Relaxed structures: Ni2Mo3O8

In Ni2Mo3O8, one O atom in 16 (next to 2 Mo and 2 Ni) was replaced by H or Si. All runs used one cell of 26 atoms, in which the atoms and the lattice relaxed.

H substituting for O (next to 2 Mo and 2 Ni) in Ni2Mo3O8 (P63mc), 1 in 16, spin-polarized, relaxed in r2SCAN (doubtful: the cells may differ in a second way, such as a distortion that only some of them made, so their differences needn't come from the stated change):
26
Lattice="5.7297 0.03 0.0536 -2.8385 4.9505 -0.0589 0.0664 -0.0486 10.0297" pbc="T T T"
Ni -0.05 3.345 0.209
O 2.888 0.215 0.705
O 1.544 2.448 0.699
O 4.139 2.393 0.695
O 5.72 0.047 1.112
Mo 1.544 0.944 2.053
Mo 4.138 0.953 2.095
Mo 2.85 3.192 2.051
O -1.4 4.133 2.929
O -0.02 1.738 2.973
O 1.382 4.147 2.981
O 2.815 1.71 3.494
Ni -0.03 3.351 4.112
Ni 2.78 1.74 5.402
O -1.171 2.427 5.598
O 0.153 4.776 5.607
H 1.331 2.504 5.712
O -2.728 4.853 5.945
Mo 0.087 1.687 6.996
Mo -1.143 3.95 6.968
Mo 1.434 3.999 6.969
O 1.585 0.779 7.957
O 4.362 0.799 8.037
O 3.001 3.198 7.95
O 0.149 3.214 8.375
Ni 2.939 1.62 9.175

H substituting for O (next to 2 Mo and 2 Ni) in Ni2Mo3O8 (P63mc), 1 in 16, spin-polarized, relaxed in r2SCAN+rVV10 (doubtful: the cells may differ in a second way, such as a distortion that only some of them made, so their differences needn't come from the stated change):
26
Lattice="5.7207 0.0346 0.0514 -2.83 4.9355 -0.0594 0.0631 -0.0521 9.9521" pbc="T T T"
Ni -0.047 3.331 0.216
O 2.894 0.211 0.694
O 1.55 2.443 0.685
O 4.134 2.384 0.679
O -0.003 0.014 1.04
Mo 1.549 0.939 2.039
Mo 2.853 3.185 2.038
Mo 4.14 0.951 2.084
O -1.383 4.116 2.911
O -0.01 1.731 2.96
O 1.39 4.136 2.971
O 2.814 1.707 3.479
Ni -0.017 3.338 4.096
Ni 2.754 1.76 5.38
O -1.178 2.415 5.545
H 1.299 2.502 5.624
O 0.145 4.778 5.56
O -2.724 4.835 5.877
Mo 0.085 1.678 6.933
Mo -1.145 3.937 6.909
Mo 1.43 3.99 6.905
O 1.577 0.771 7.904
O 2.992 3.186 7.886
O 4.355 0.798 7.976
O 0.151 3.202 8.31
Ni 2.931 1.613 9.107

Si substituting for O (next to 2 Mo and 2 Ni) in Ni2Mo3O8 (P63mc), 1 in 16, spin-polarized, relaxed in r2SCAN (doubtful):
26
Lattice="5.7313 0.0525 0.4898 -2.8201 4.9897 -0.4898 0.7628 -0.4404 10.0365" pbc="T T T"
O -2.327 4.705 0.134
O -0.988 2.163 0.626
O 0.544 4.816 0.626
O 2.02 2.195 0.848
Mo 1.634 0.514 2.09
Mo 3.283 3.37 2.09
Mo 4.868 0.551 2.394
O -1.067 3.977 2.798
O 0.314 1.515 3.076
O 1.757 4.013 3.076
O 3.127 1.556 3.227
Ni 0.288 3.195 4.078
Ni 2.561 1.883 5.193
O 3.04 -0.157 5.753
O 4.567 2.488 5.753
O 5.987 -0.095 6.415
Mo 0.253 1.804 6.554
Mo 1.476 3.921 6.554
Mo -1.077 3.983 6.593
Si 2.801 1.745 7.4
O 4.15 0.965 7.986
O 0.228 3.23 8.027
O 1.546 0.916 8.106
O 2.891 3.245 8.106
Ni 1.338 2.589 9.713
Ni 4.292 0.883 9.903

Si substituting for O (next to 2 Mo and 2 Ni) in Ni2Mo3O8 (P63mc), 1 in 16, spin-polarized, relaxed in PBEsol (doubtful):
26
Lattice="5.6877 0.1038 0.4116 -2.754 4.9776 -0.4116 0.6309 -0.3643 9.8556" pbc="T T T"
O -2.371 4.757 0.188
O -0.983 2.272 0.681
O 0.475 4.797 0.681
O 1.901 2.29 0.859
Mo 1.537 0.596 2.041
Mo 3.186 3.452 2.041
Mo 4.704 0.672 2.276
O -1.095 4.02 2.802
O 0.242 1.551 3.079
O 3.016 1.646 3.137
O 1.711 4.096 3.079
Ni 0.226 3.257 4.04
Ni 2.535 1.924 5.192
O 2.985 -0.056 5.574
O 4.475 2.524 5.574
O 5.893 -0.015 6.135
Mo 0.225 1.798 6.388
Mo -1.032 3.983 6.422
Mo 1.489 3.988 6.388
Si 2.799 1.772 7.329
O 0.264 3.235 7.83
O 1.52 0.847 7.867
O 4.174 0.978 7.873
O 2.96 3.341 7.867
Ni 1.141 2.729 9.648
Ni 4.154 0.989 9.838

Si substituting for O (next to 2 Mo and 2 Ni) in Ni2Mo3O8 (P63mc), 1 in 16, spin-polarized, relaxed in r2SCAN+rVV10 (doubtful):
26
Lattice="5.7173 0.0526 0.5088 -2.8131 4.9776 -0.5088 0.8008 -0.4624 9.9609" pbc="T T T"
O -2.31 4.687 0.099
O -0.966 2.151 0.609
O 0.558 4.791 0.609
O 2.031 2.181 0.837
Mo 1.642 0.506 2.076
Mo 3.287 3.355 2.076
Mo 4.866 0.544 2.397
O -1.059 3.965 2.776
O 0.321 1.511 3.058
O 1.756 3.997 3.058
O 3.131 1.546 3.214
Ni 0.288 3.187 4.057
Ni 2.553 1.879 5.13
O 3.065 -0.133 5.73
O 4.552 2.442 5.73
O 6.006 -0.114 6.373
Mo 0.277 1.783 6.5
Mo 1.499 3.899 6.5
Mo -1.054 3.962 6.534
Si 2.829 1.72 7.327
O 4.171 0.945 7.935
O 0.249 3.21 7.972
O 1.568 0.911 8.058
O 2.899 3.216 8.058
Ni 1.392 2.55 9.616
Ni 4.345 0.845 9.834
